Relaxed structures from a DFT study of these cases:
- tetrakis(dimethylamido)hafnium adsorbed on a full inhibitor layer of hexanethiol (bound by HexSH + OH* → C6H13S* + H2O; 4.2 per nm²) on amorphous HfO2 with 6.7 OH per nm²
- the reaction Hf(NMe2)4 → HfC8H24N4(H)* (in which the surface's O-H bond parts, with what it took from the surface in brackets; Hf(NMe2)4 = tetrakis(dimethylamido)hafnium) at a full inhibitor layer of hexanethiol (bound by HexSH + OH* → C6H13S* + H2O; 4.2 per nm²) on amorphous HfO2 with 6.7 OH per nm²
- the reaction [C6H13S]* + Hf(NMe2)4 → NMe2* + [C6H13S]Hf(NMe2)3 (Hf(NMe2)4 = tetrakis(dimethylamido)hafnium) at a full inhibitor layer of hexanethiol (bound by HexSH + OH* → C6H13S* + H2O; 4.2 per nm²) on amorphous HfO2 with 6.7 OH per nm²
- the reaction O-H* + Hf(NMe2)4 → O-Hf(NMe2)3* + HNMe2 (Hf(NMe2)4 = tetrakis(dimethylamido)hafnium) at a full inhibitor layer of hexanethiol (bound by HexSH + OH* → C6H13S* + H2O; 4.2 per nm²) on amorphous HfO2 with 6.7 OH per nm²
- tetrakis(dimethylamido)hafnium adsorbed on a full inhibitor layer of hexanethiol (bound by HexSH + OH* → C6H13S* + H2O; 4.2 per nm²), less one molecule per cell, on amorphous HfO2 with 6.7 OH per nm²
- the reaction Hf(NMe2)4 → HfC8H24N4(H)* (in which the surface's O-H bond parts, with what it took from the surface in brackets; Hf(NMe2)4 = tetrakis(dimethylamido)hafnium) at a full inhibitor layer of hexanethiol (bound by HexSH + OH* → C6H13S* + H2O; 4.2 per nm²), less one molecule per cell, on amorphous HfO2 with 6.7 OH per nm²
- the reaction [C6H13S]* + Hf(NMe2)4 → NMe2* + [C6H13S]Hf(NMe2)3 (Hf(NMe2)4 = tetrakis(dimethylamido)hafnium) at a full inhibitor layer of hexanethiol (bound by HexSH + OH* → C6H13S* + H2O; 4.2 per nm²), less one molecule per cell, on amorphous HfO2 with 6.7 OH per nm²
- the reaction O-H* + Hf(NMe2)4 → O-Hf(NMe2)3* + HNMe2 (Hf(NMe2)4 = tetrakis(dimethylamido)hafnium) at a full inhibitor layer of hexanethiol (bound by HexSH + OH* → C6H13S* + H2O; 4.2 per nm²), less one molecule per cell, on amorphous HfO2 with 6.7 OH per nm²

They can include metastable forms and reference structures, such as a clean host or a free molecule. Learned potentials proposed many of the starting structures, and made any amorphous part.

A slab (C24H62Hf28O59S4), relaxed in r2SCAN+rVV10 with the first 49 atoms held:
177
Lattice="11.0452 0 0 -0.3012 10.8186 0 0 0 32.5" pbc="T T F"
H 3.936 6.808 6
O 4.147 7.473 6.655
H 0.503 1.544 7.021
H 2.618 3.776 7.005
O 1.034 0.885 7.479
O 1.971 3.436 7.627
H 6.892 8.544 7.691
O 1.544 9.102 7.869
O 9.528 8.735 8.066
Hf 3.057 7.979 8.209
H 4.377 10.627 8.22
O 2.018 6.307 8.3
O 4.565 9.685 8.312
O 6.901 8.257 8.61
Hf -0.088 9.996 8.559
O 10.165 4.413 8.75
Hf 2.333 1.742 8.914
O 4.261 1.958 8.916
Hf 1.026 4.792 8.981
H 6.879 6.044 8.958
O 9.872 0.572 9.287
O 6.962 5.309 9.578
O 7.571 2.533 9.751
Hf 8.725 8.243 9.782
O 1.72 0.124 9.932
Hf 5.617 9.168 10.042
O 1.548 3.061 10.13
Hf 8.717 4.309 10.109
O 3.958 7.954 10.117
Hf 5.618 2.347 10.356
O 9.403 6.454 10.389
O 10.53 9.066 10.431
O 5.564 0.263 10.567
Hf 8.797 1.012 10.78
O 7.66 9.826 10.836
O 0.983 5.385 10.872
O 5.046 4.194 10.951
O 6.887 7.56 10.973
O 9.74 2.813 11.216
Hf 6.206 5.764 11.69
O 1.466 8.172 11.661
Hf 0.733 10.249 11.7
Hf -0.152 6.857 11.828
Hf 0.517 3.438 11.92
O 7.726 4.499 11.956
O 4.279 2.079 12.061
O 6.846 1.814 12.203
Hf 3.387 7.977 12.179
O 5.192 9.052 12.168
O 9.964 0.188 12.263
O 1.004 1.499 12.357
O 4.177 6.15 12.358
O 10.279 5.031 12.604
O 2.801 10.185 12.588
Hf 5.133 0.316 12.68
Hf 7.376 8.715 12.739
Hf 4.022 3.962 12.802
O 9.394 8.116 12.8
O 2.038 4.136 13.186
O 6.815 6.871 13.404
O 6.662 10.449 13.544
Hf 7.378 3.183 13.596
O 5.773 4.39 13.614
O 0.423 9.894 13.711
O 0.399 6.845 13.904
Hf 10.773 1.071 13.992
O 8.835 1.797 14.291
O -0.03 3.14 14.256
O 3.042 8.067 14.267
O 3.784 2.767 14.53
O 4.423 0.152 14.639
Hf 10.281 5.125 14.585
Hf 10.132 8.612 14.744
Hf 2.226 10.081 14.737
O 8.279 4.745 14.803
O 7.895 8.704 14.92
O 6.458 1.928 15.045
O 1.571 1.162 15.052
Hf 1.928 3.314 15.142
Hf 7.873 0.259 15.162
H 4.899 7.541 15.223
Hf 7.508 6.659 15.273
O 3.305 5.216 15.429
Hf 1.888 6.821 15.408
O 9.572 10.536 15.353
O 9.521 6.83 15.598
O 0.823 5.022 15.843
O 0.911 8.591 15.826
O 5.488 7.095 15.86
Hf 4.616 1.702 15.993
H 6.291 3.569 16.716
O 5.331 3.593 16.807
O 2.858 2.688 16.942
Hf 4.535 5.534 16.924
H 8.112 3.845 17
O 3 7.051 17.171
S 3.078 10.425 17.207
H 1.097 0.325 17.385
S 6.74 0.506 17.431
H 3.062 7.908 17.62
H 2.961 3.253 17.737
S 7.1 5.903 17.743
H 5.634 9.073 17.672
H 9.994 5.251 17.928
C 8.039 4.334 17.976
C 1.844 0.017 18.119
H 0.917 8.79 18.315
C 6.249 9.721 18.299
H 9.955 3.572 18.446
H 7.245 9.274 18.377
C 9.435 4.535 18.54
H 7.449 3.701 18.642
H 2.066 0.881 18.748
H 9.99 10.129 18.851
C 1.044 9.669 18.953
S 3.646 4.944 19.197
H 5.299 3.17 19.283
C 10.763 10.013 19.623
H 4.654 10.386 19.561
H 4.811 7.886 19.702
H 1.792 9.413 19.714
C 5.621 9.884 19.67
C 4.975 3.943 19.985
C 9.457 4.958 20.001
H 0.475 5.597 20.007
H 0.103 0.171 20.115
H 9.02 5.958 20.103
H 5.817 4.618 20.158
H 10.171 8.01 20.153
C 5.428 8.531 20.342
H 6.248 10.534 20.292
H 3.723 1.54 20.379
H 6.395 8.021 20.429
H 0.237 3.925 20.453
H 8.814 4.282 20.58
C 10.864 4.933 20.583
C 10.317 8.979 20.648
H 8.246 9.53 20.628
H 2.523 2.758 20.781
C 3.434 2.27 21.148
C 4.535 3.309 21.294
H 0.074 8.827 21.382
C 9.039 9.389 21.369
H 3.776 9.065 21.616
H 1.778 10.73 21.553
H 5.419 2.834 21.74
H 4.14 6.582 21.731
C 4.778 8.625 21.715
H 9.195 10.371 21.834
H 4.214 4.088 21.994
H 8.389 7.41 21.985
H 1.05 1.216 22.108
C -0.123 5.311 22.056
H 2.013 5.661 22.088
H 10.621 6.356 22.174
H 5.351 9.315 22.349
C 1.933 0.622 22.375
C 4.672 7.268 22.399
C 8.585 8.391 22.425
C 3.143 1.542 22.454
H 5.68 6.853 22.523
H 1.544 4.048 22.609
H 10.185 4.718 22.613
H 4.023 0.958 22.749
C 1.261 5.103 22.651
H 7.67 8.721 22.92
H 9.35 8.258 23.194
H 2.986 2.277 23.253
H 2.948 7.7 23.638
H 0.504 10.027 23.586
H 1.309 5.423 23.694
C 3.972 7.334 23.748
C 1.373 10.683 23.669
H 2.234 10.066 23.936
H 3.92 6.353 24.224
H 4.494 8.011 24.43
H 1.493 0.554 24.497

A slab (C24H62Hf28O59S4), relaxed in r2SCAN+rVV10 with the first 49 atoms held:
177
Lattice="11.0452 0 0 -0.3012 10.8186 0 0 0 32.5" pbc="T T F"
H 3.936 6.808 6
O 4.147 7.473 6.655
H 0.503 1.544 7.021
H 2.618 3.776 7.005
O 1.034 0.885 7.479
O 1.971 3.436 7.627
H 6.892 8.544 7.691
O 1.544 9.102 7.87
O 9.528 8.735 8.066
Hf 3.057 7.979 8.209
H 4.377 10.627 8.22
O 2.018 6.307 8.3
O 4.565 9.685 8.312
O 6.901 8.257 8.61
Hf -0.088 9.996 8.559
O 10.165 4.413 8.75
Hf 2.333 1.742 8.914
O 4.261 1.958 8.916
Hf 1.026 4.792 8.981
H 6.879 6.044 8.958
O 9.872 0.572 9.287
O 6.962 5.309 9.578
O 7.571 2.533 9.751
Hf 8.725 8.243 9.782
O 1.72 0.124 9.932
Hf 5.617 9.168 10.042
O 1.548 3.061 10.13
Hf 8.717 4.309 10.109
O 3.958 7.954 10.117
Hf 5.618 2.347 10.356
O 9.403 6.454 10.389
O 10.53 9.066 10.431
O 5.564 0.263 10.567
Hf 8.797 1.012 10.78
O 7.66 9.826 10.836
O 0.983 5.385 10.872
O 5.046 4.194 10.951
O 6.887 7.56 10.973
O 9.74 2.813 11.216
Hf 6.206 5.764 11.69
O 1.466 8.172 11.661
Hf 0.733 10.249 11.7
Hf -0.152 6.857 11.828
Hf 0.517 3.438 11.92
O 7.726 4.499 11.956
O 4.279 2.079 12.061
O 6.846 1.814 12.203
Hf 3.387 7.977 12.179
O 5.192 9.052 12.168
O 9.985 0.174 12.236
O 1.014 1.5 12.364
O 4.154 6.148 12.371
O 10.29 5.036 12.611
O 2.812 10.188 12.598
Hf 5.146 0.322 12.684
Hf 4.009 3.958 12.761
O 9.381 8.121 12.785
Hf 7.355 8.688 12.768
O 2.034 4.128 13.192
O 6.809 6.849 13.427
Hf 7.383 3.203 13.589
O 5.765 4.399 13.568
O 6.63 10.424 13.591
O 0.43 9.885 13.72
O 0.396 6.885 13.896
Hf 10.733 1.046 13.961
O 8.818 1.772 14.234
O -0.068 3.116 14.24
O 3.011 8.107 14.287
O 4.373 0.334 14.612
O 3.79 2.969 14.593
Hf 10.357 5.129 14.582
Hf 10.101 8.599 14.728
Hf 2.252 10.143 14.738
O 8.331 4.722 14.769
O 7.913 8.648 14.928
O 6.464 1.991 15.035
O 1.522 1.14 15.053
Hf 1.88 3.173 15.127
Hf 7.872 0.284 15.175
Hf 7.538 6.575 15.308
O 9.549 10.533 15.333
Hf 1.846 6.987 15.492
H 4.961 7.315 15.535
O 9.577 6.801 15.604
O 1.048 5.016 15.694
O 0.875 8.645 15.904
Hf 4.674 1.837 16.058
O 5.632 6.849 16.054
H 6.25 3.852 16.501
O 5.354 3.749 16.845
O 3.185 6.416 16.788
O 2.839 2.726 16.918
H 9.646 4.158 16.87
S 3.297 10.49 17.147
H 0.808 0.542 17.356
S 6.877 0.736 17.426
H 3.042 3.318 17.712
Hf 4.724 5.659 17.703
H 9.64 2.766 17.921
C 9.564 3.862 17.924
S 7.425 5.806 17.878
H 10.38 6.386 17.884
H 7.467 3.41 18.072
H 0.446 9.804 18.145
C 1.03 0.029 18.295
H 0.611 4.045 18.267
C 8.152 4.191 18.401
H 5.774 9.519 18.43
H 7.547 9.586 18.366
C 2.522 0.1 18.568
C 6.645 10.154 18.603
C 10.736 4.429 18.72
O 3.684 4.269 18.782
C 10.8 5.956 18.801
H 0.802 6.281 18.843
H 2.813 1.11 18.866
H 9.293 8.286 19.004
H 10.195 0.369 19.271
H 0.232 1.75 19.313
C 0.2 0.66 19.417
H 2.509 10.233 19.367
H 8.119 4.196 19.494
H 3.098 4.623 19.456
S 4.566 7.3 19.557
H 5.346 1.225 19.748
H 10.702 4.015 19.736
H -0.16 8.513 19.722
C 9.912 8.047 19.874
C 10.065 6.543 20.005
C 6.675 10.668 20.034
H 7.783 0.584 20.145
H 9.077 6.086 20.106
H 6.856 7.356 20.269
H 4.58 10.491 20.423
C 5.65 0.453 20.467
C 5.938 6.978 20.729
H 6.927 9.826 20.69
C 0.631 0.312 20.841
H 9.454 8.503 20.754
H 6.065 5.9 20.862
H 10.617 6.295 20.919
H 0.541 10.06 20.929
H 1.571 0.823 21.073
H 3.956 2.302 21.57
H 9.704 0.15 21.674
H 10.388 1.759 21.779
C 10.632 0.694 21.883
C 5.687 1.065 21.859
H 6.417 1.884 21.879
H 5.414 8.695 21.907
C 5.705 7.652 22.072
H 3.615 0.747 22.307
C 4.326 1.581 22.309
H 7.795 8.033 22.384
H 6.048 0.32 22.58
H 4.86 7.18 22.584
C 6.954 7.604 22.944
H 7.228 6.56 23.143
C 0.044 0.404 23.305
H -0.022 10.162 23.427
H 0.947 0.969 23.55
C 4.361 2.222 23.689
H 5.041 3.077 23.704
H 10.324 0.662 24.039
H 3.375 2.574 23.997
H 6.511 9.391 24.049
C 6.808 8.356 24.26
H 4.71 1.51 24.441
H 8.9 8.777 24.484
H 5.99 7.921 24.847
C 8.085 8.363 25.089
H 8.372 7.331 25.321
H 7.698 10.205 26.164
C 7.95 9.163 26.378
H 7.157 8.756 27.01
H 8.874 9.156 26.956

A slab (C32H86Hf29N4O59S4), relaxed in r2SCAN+rVV10 with the first 49 atoms held:
214
Lattice="11.0452 0 0 -0.3012 10.8186 0 0 0 35" pbc="T T F"
H 3.936 6.808 6
O 4.147 7.473 6.655
H 0.503 1.544 7.021
H 2.618 3.776 7.005
O 1.034 0.885 7.479
O 1.971 3.436 7.627
H 6.892 8.544 7.691
O 1.544 9.102 7.869
O 9.528 8.735 8.066
Hf 3.057 7.979 8.209
H 4.377 10.627 8.22
O 2.018 6.307 8.3
O 4.565 9.685 8.311
O 6.901 8.257 8.61
Hf -0.088 9.996 8.559
O 10.165 4.413 8.75
Hf 2.333 1.742 8.914
O 4.261 1.958 8.916
Hf 1.026 4.792 8.981
H 6.879 6.044 8.958
O 9.872 0.572 9.287
O 6.962 5.309 9.578
O 7.571 2.533 9.751
Hf 8.725 8.243 9.782
O 1.72 0.124 9.932
Hf 5.617 9.168 10.042
O 1.548 3.061 10.13
Hf 8.717 4.309 10.109
O 3.958 7.954 10.117
Hf 5.618 2.347 10.356
O 9.403 6.454 10.389
O 10.53 9.066 10.431
O 5.564 0.263 10.567
Hf 8.797 1.012 10.78
O 7.66 9.826 10.836
O 0.983 5.385 10.872
O 5.046 4.194 10.951
O 6.887 7.56 10.973
O 9.74 2.813 11.216
Hf 6.206 5.764 11.69
O 1.466 8.172 11.661
Hf 0.733 10.249 11.7
Hf -0.152 6.857 11.828
Hf 0.517 3.438 11.92
O 7.726 4.499 11.956
O 4.279 2.079 12.061
O 6.846 1.814 12.203
Hf 3.387 7.977 12.179
O 5.192 9.052 12.168
O 9.965 0.173 12.248
O 1.005 1.49 12.362
O 4.152 6.142 12.369
O 10.294 5.044 12.598
O 2.804 10.192 12.587
Hf 5.138 0.316 12.681
Hf 4.021 3.959 12.762
O 9.374 8.115 12.785
Hf 7.35 8.69 12.772
O 2.051 4.11 13.166
O 6.773 6.859 13.44
Hf 7.383 3.191 13.606
O 5.77 4.392 13.592
O 6.627 10.433 13.592
O 0.422 9.886 13.716
O 0.404 6.901 13.9
Hf 10.714 1.044 13.964
O -0.07 3.122 14.19
O 8.798 1.747 14.288
O 3.014 8.125 14.277
O 4.359 0.316 14.612
O 3.794 2.975 14.618
Hf 10.375 5.151 14.559
O 8.363 4.722 14.691
Hf 10.112 8.593 14.725
Hf 2.23 10.132 14.732
O 7.909 8.674 14.921
O 1.505 1.14 15.055
O 6.454 1.978 15.091
Hf 1.867 3.169 15.087
Hf 7.87 0.214 15.204
Hf 7.531 6.555 15.302
O 9.561 10.521 15.351
Hf 1.922 6.98 15.521
O 1.119 5.026 15.627
O 9.548 6.806 15.567
O 0.905 8.637 15.9
H 5.145 7.589 16.006
Hf 4.658 1.815 16.055
O 5.822 7.002 16.371
H 10.07 3.765 16.458
H 7.799 3.068 16.804
O 3.306 6.47 16.796
O 2.74 2.77 16.946
H 6.142 3.775 16.897
O 5.19 3.667 17.042
S 3.224 10.534 17.154
S 6.765 0.604 17.442
H 10.43 5.943 17.373
H 9.94 2.379 17.484
C 9.766 3.465 17.469
H 0.828 1.053 17.621
H 2.856 3.434 17.65
C 8.266 3.631 17.614
S 7.584 5.329 17.64
Hf 4.743 5.592 17.869
H 9.149 7.809 18.141
H 0.952 5.789 18.157
H -0.211 8.331 18.191
H 0.307 10.226 18.184
C -0.126 5.637 18.297
C 1.041 0.373 18.449
H 0.551 3.591 18.543
C 10.649 4.134 18.51
H 6.454 9.23 18.467
C 2.543 0.247 18.603
H 7.949 3.167 18.551
C 10.02 7.924 18.795
C 6.267 10.242 18.826
H 2.956 1.219 18.882
O 3.496 4.838 19.135
H 5.204 10.285 19.077
H 2.856 7.613 19.169
C 10.428 6.587 19.389
H 2.496 10.358 19.387
H 10.178 3.968 19.483
H 10.404 1.116 19.578
H 7.784 6.536 19.608
H 9.771 8.658 19.563
C 0.426 0.915 19.743
H 5.825 1.902 19.834
H 9.587 6.132 19.913
H 1.515 8.475 19.93
H 8.114 10.124 19.943
H 7.652 0.868 20.021
H 0.883 1.889 19.962
H 3.731 2.951 19.99
H 6.017 3.661 20.014
S 5.463 6.825 19.99
C 7.137 10.613 20.029
H 0.166 6.731 20.135
C 2.498 8.017 20.118
H 7.414 8.171 20.109
C 7.234 7.124 20.334
H 0.899 4.636 20.445
H 3.193 8.829 20.407
C 5.663 2.751 20.505
H -0.27 9.904 20.826
N 4.25 2.901 20.866
C 0.575 0.024 20.974
H 3.887 0.81 21.101
N 2.412 7.008 21.14
H 1.321 10.556 21.117
H 8.428 4.836 21.227
Hf 3.449 5.22 21.253
H 6.114 9.22 21.343
H 6.255 2.603 21.411
C 6.471 10.255 21.358
H 5.876 0.053 21.468
H 0.116 3.436 21.476
C 0.668 4.387 21.481
C 3.749 1.758 21.635
C 7.722 6.805 21.736
H 2.691 1.915 21.841
H 8.713 7.274 21.833
H -0.019 5.163 21.855
H 6.848 4.876 22.002
C 7.848 5.318 22.027
H 0.667 7.835 22.02
H 10.083 1.001 22.109
C 0.082 0.7 22.244
N 1.886 4.332 22.245
C 1.694 7.527 22.282
H 0.641 1.628 22.391
H 8.334 9.924 22.359
H 7.085 7.279 22.487
C 7.403 10.472 22.543
H 7.979 0.715 22.59
H 4.278 1.691 22.585
H 2.187 8.422 22.699
H 9.331 3.1 22.885
N 4.545 5.395 23.008
H 4.448 7.499 22.995
H 1.634 6.784 23.08
H 7.673 3.041 23.449
H 4.953 3.37 23.392
C 8.503 5.018 23.368
H 9.493 5.489 23.415
H 10.426 9.705 23.376
C -0.081 10.651 23.486
C 8.642 3.523 23.625
C 1.62 4.084 23.639
H 4.735 10.539 23.627
C 4.666 6.673 23.678
H 0.968 10.406 23.674
H 1.156 3.099 23.811
C 5.028 4.347 23.872
H 6.638 8.97 23.881
C 6.836 10.046 23.895
H 0.913 4.827 24.049
H 5.684 6.824 24.073
H 2.533 4.135 24.226
H 6.077 4.499 24.159
H 7.916 5.479 24.172
H 6.016 1.051 24.261
C 5.565 10.785 24.293
H 10.877 0.338 24.372
H 3.983 6.756 24.541
H 7.604 10.207 24.658
H 4.463 4.289 24.818
C 9.121 3.188 25.03
H 9.217 2.11 25.174
H 10.094 3.64 25.233
H 5.257 10.524 25.306
H 8.418 3.563 25.779

A slab (C30H79Hf29N3O59S4), relaxed in r2SCAN+rVV10 with the first 49 atoms held:
204
Lattice="11.0452 0 0 -0.3012 10.8186 0 0 0 35" pbc="T T F"
H 3.936 6.808 6
O 4.147 7.473 6.655
H 0.503 1.544 7.021
H 2.618 3.776 7.005
O 1.034 0.885 7.479
O 1.971 3.436 7.627
H 6.892 8.544 7.691
O 1.544 9.102 7.869
O 9.528 8.735 8.066
Hf 3.057 7.979 8.209
H 4.377 10.627 8.22
O 2.018 6.307 8.3
O 4.565 9.685 8.311
O 6.901 8.257 8.61
Hf -0.088 9.996 8.559
O 10.165 4.413 8.75
Hf 2.333 1.742 8.914
O 4.261 1.958 8.916
Hf 1.026 4.792 8.981
H 6.879 6.044 8.958
O 9.872 0.572 9.287
O 6.962 5.309 9.578
O 7.571 2.533 9.751
Hf 8.725 8.243 9.782
O 1.72 0.124 9.932
Hf 5.617 9.168 10.042
O 1.548 3.061 10.13
Hf 8.717 4.309 10.109
O 3.958 7.954 10.117
Hf 5.618 2.347 10.356
O 9.403 6.454 10.389
O 10.53 9.066 10.431
O 5.564 0.263 10.567
Hf 8.797 1.012 10.78
O 7.66 9.826 10.836
O 0.983 5.385 10.872
O 5.046 4.194 10.951
O 6.887 7.56 10.973
O 9.74 2.813 11.216
Hf 6.206 5.764 11.69
O 1.466 8.172 11.661
Hf 0.733 10.249 11.7
Hf -0.152 6.857 11.828
Hf 0.517 3.438 11.92
O 7.726 4.499 11.956
O 4.279 2.079 12.061
O 6.846 1.814 12.203
Hf 3.387 7.977 12.179
O 5.192 9.052 12.168
O 9.974 0.173 12.242
O 1.005 1.496 12.363
O 4.151 6.146 12.373
O 10.293 5.039 12.603
O 2.81 10.194 12.599
Hf 5.137 0.32 12.69
Hf 4.013 3.959 12.762
O 9.378 8.119 12.781
Hf 7.354 8.693 12.766
O 2.038 4.122 13.183
O 6.799 6.854 13.416
Hf 7.382 3.19 13.597
O 5.767 4.393 13.58
O 6.63 10.429 13.598
O 0.426 9.89 13.72
O 0.4 6.896 13.893
Hf 10.72 1.045 13.965
O -0.072 3.118 14.229
O 8.803 1.751 14.265
O 3.01 8.12 14.289
O 4.37 0.312 14.635
O 3.786 2.96 14.592
Hf 10.37 5.138 14.569
O 8.351 4.717 14.72
Hf 10.099 8.599 14.723
Hf 2.239 10.143 14.746
O 7.911 8.655 14.919
O 1.519 1.149 15.045
O 6.46 1.969 15.054
Hf 1.877 3.179 15.111
Hf 7.856 0.251 15.203
Hf 7.54 6.557 15.281
O 9.544 10.528 15.344
Hf 1.866 6.994 15.509
O 9.569 6.801 15.58
H 5.006 7.409 15.627
O 1.084 5.027 15.664
O 0.876 8.649 15.905
Hf 4.661 1.831 16.068
O 5.678 6.892 16.093
H 6.237 3.843 16.553
H 9.727 4.041 16.675
O 5.319 3.741 16.836
O 3.219 6.489 16.812
O 2.83 2.796 16.933
S 3.168 10.571 17.206
H 0.753 0.983 17.299
S 6.764 0.73 17.458
H 10.631 6.207 17.517
H 9.765 2.649 17.712
H 2.976 3.389 17.714
C 9.663 3.741 17.729
Hf 4.741 5.616 17.697
S 7.472 5.62 17.742
H 0.234 10.14 17.769
H 7.584 3.223 17.901
C 0.845 0.297 18.143
H 0.702 3.873 18.164
C 8.248 4.026 18.222
H 9.179 7.978 18.217
C 10.821 4.324 18.532
C -0.095 5.845 18.499
C 2.304 0.223 18.556
H 0.961 6.121 18.606
H 5.355 9.778 18.623
H 10.763 8.502 18.789
H 9.921 0.606 18.921
H 2.653 1.187 18.937
O 3.607 4.541 18.9
C 6.113 10.503 18.918
C 9.839 8.005 19.09
H 7.027 9.969 19.19
C 10.955 0.763 19.263
H 8.24 4.016 19.316
H 2.156 10.294 19.337
H 0.026 1.843 19.402
H 5.252 1.344 19.622
H 10.723 3.991 19.57
C 10.135 6.59 19.556
S 5.05 7.152 19.681
H 2.347 7.787 19.657
H 9.197 6.066 19.751
H 7.393 7.571 19.826
H 9.361 8.615 19.859
C 5.921 0.589 20.049
H 6.777 1.142 20.449
H 6.117 3.715 20.368
H 7.005 5.973 20.437
H 10.684 6.598 20.503
C 6.704 7.017 20.46
H -0.064 9.846 20.518
C 0.092 0.103 20.624
C 2.083 7.901 20.712
Hf 3.446 5.091 20.833
H 1.024 8.186 20.761
H 4.883 9.575 20.942
H 1.007 0.479 21.093
H 2.666 8.749 21.104
H 4.14 0.128 21.183
C 4.89 10.644 21.174
H 8.777 10.643 21.175
C 6.176 3.817 21.457
N 2.321 6.69 21.465
C 9.962 0.351 21.562
H 9.702 1.417 21.552
H 0.213 3.021 21.56
H 0.405 4.786 21.593
H 7.149 4.276 21.7
N 2.205 3.718 21.763
H 6.199 2.802 21.878
C 6.71 7.539 21.881
H 6.553 8.619 21.874
H 2.204 1.615 22.032
C 0.786 3.85 22.005
N 5.064 4.579 21.971
H 8.859 7.693 22.091
H 3.769 2.401 22.262
C 2.695 2.524 22.411
H 5.872 7.098 22.428
H 6.56 10.609 22.528
C 5.79 0.024 22.566
H 8.2 6.148 22.591
C 8.012 7.229 22.613
C 1.825 6.845 22.817
H 0.745 7.066 22.827
H 5.728 1.081 22.853
H 10.215 9.663 23.018
C 9.955 10.725 22.987
H 0.56 3.84 23.086
H 2.737 10.411 23.145
H 2.325 7.676 23.339
H 4.789 8.954 23.328
H 0.058 0.464 23.396
C 5.116 4.672 23.412
H 1.978 5.934 23.398
H 2.503 2.546 23.498
H 9.402 0.062 23.649
C 4.818 10 23.651
H 4.271 5.249 23.796
H 6.039 5.165 23.755
H 5.086 3.678 23.885
C 3.409 10.458 24.005
C 7.978 7.707 24.058
H 7.842 8.796 24.075
H 3.713 0.671 24.366
H 10.108 7.74 24.352
H 7.093 7.288 24.555
H 5.438 10.022 24.553
H 2.979 9.833 24.79
H 9.34 6.249 24.854
C 9.221 7.339 24.856
C 9.171 7.854 26.287
H 9.109 8.945 26.305
H 8.294 7.466 26.811
H 10.055 7.561 26.854
